Relaxed point defects in Sr3Fe2O5 (Immm)

Each is one defect in a periodic cell, named by the atoms that it adds and removes. Nearby atoms may have rearranged, and its site needn't be the most stable one. Unless it was free, the lattice is the bulk crystal's, which may come from another functional.

One O vacancy (Fe16O39Sr24), relaxed in r2SCAN+U:
79
Lattice="-7.0029 -7.9416 0 -10.5042 3.9707 0 15.7564 -5.9561 -10.4707" pbc="T T T"
O -0.006 -9.859 -8.525
O 3.486 -9.931 -8.482
O 7.018 -9.922 -8.483
Fe -3.491 -7.944 -8.459
Fe 3.492 -7.939 -8.459
Fe 7.012 -7.934 -8.452
O 0.006 -6.024 -8.526
O 10.507 -5.973 -8.474
O 3.51 -5.948 -8.467
O 7.002 -5.939 -8.473
Fe 0.003 -3.993 -8.461
Fe 10.495 -3.978 -8.452
Fe 7 -3.949 -8.46
O 3.492 -1.994 -8.467
Fe 0 -7.942 -8.449
Fe 3.501 -3.971 -8.436
Sr -5.252 -5.956 -6.58
Sr -1.745 -9.897 -6.525
Sr 1.743 -9.898 -6.534
Sr -1.742 -5.985 -6.533
Sr 1.746 -5.986 -6.525
Sr 5.251 -5.956 -6.539
O 0.004 -4.007 -6.459
O 6.998 -3.935 -6.459
Sr -1.751 -1.986 -6.547
Sr 1.752 -1.986 -6.539
O -3.495 -7.948 -6.446
O 3.497 -7.934 -6.446
O -3.489 -3.959 -6.45
O 3.502 -3.97 -6.421
O -0.012 -0.013 -6.45
O 0.003 -7.941 -6.307
O -5.254 -5.957 -4.165
O -1.751 -1.986 -4.052
O -8.749 -5.963 -4.026
O -1.757 -5.949 -4.026
O 1.762 -5.944 -4.022
O -5.248 -2.021 -4.013
O 5.239 -1.997 -4.022
O 1.747 -1.95 -4.013
Sr -6.998 -7.912 -3.948
Sr -3.51 -7.912 -3.939
Sr 0 -7.942 -3.892
Sr -6.995 -4 -3.939
Sr -3.507 -4.001 -3.948
Sr -0.001 -3.971 -3.933
Sr 3.501 -3.971 -3.925
Sr -3.5 0 -3.933
Fe -8.744 -5.959 -2.013
Fe -5.253 -5.956 -2.023
Fe -1.761 -5.953 -2.013
O -12.27 -3.975 -1.989
O -8.738 -3.967 -1.99
O -1.741 -3.962 -2.005
Fe -8.745 -1.978 -2.02
Fe -5.249 -2.007 -2.012
Fe -1.75 -1.985 -2.036
Fe 1.748 -1.963 -2.011
O -8.755 0.017 -1.998
O -5.25 -0.017 -1.999
O -1.759 -0.008 -2.005
Fe -5.261 1.978 -2.02
O -5.258 -7.874 -1.947
O -5.246 -4.038 -1.947
O -8.781 -5.965 -0.001
Sr -13.976 -3.991 -0.001
Sr -10.504 -3.971 -0.001
Sr -7.032 -3.951 -0.001
O -12.228 -1.977 0
O -8.743 -1.977 -0.001
O -5.252 -2 -0.001
O -1.75 -1.985 -0.001
Sr -13.967 0.025 -0.001
Sr -10.497 0.002 -0.001
Sr -7.003 0 -0.001
Sr -3.509 -0.002 -0.001
Sr -0.038 -0.025 0
O -8.753 2 -0.001
O -5.263 1.976 -0.001
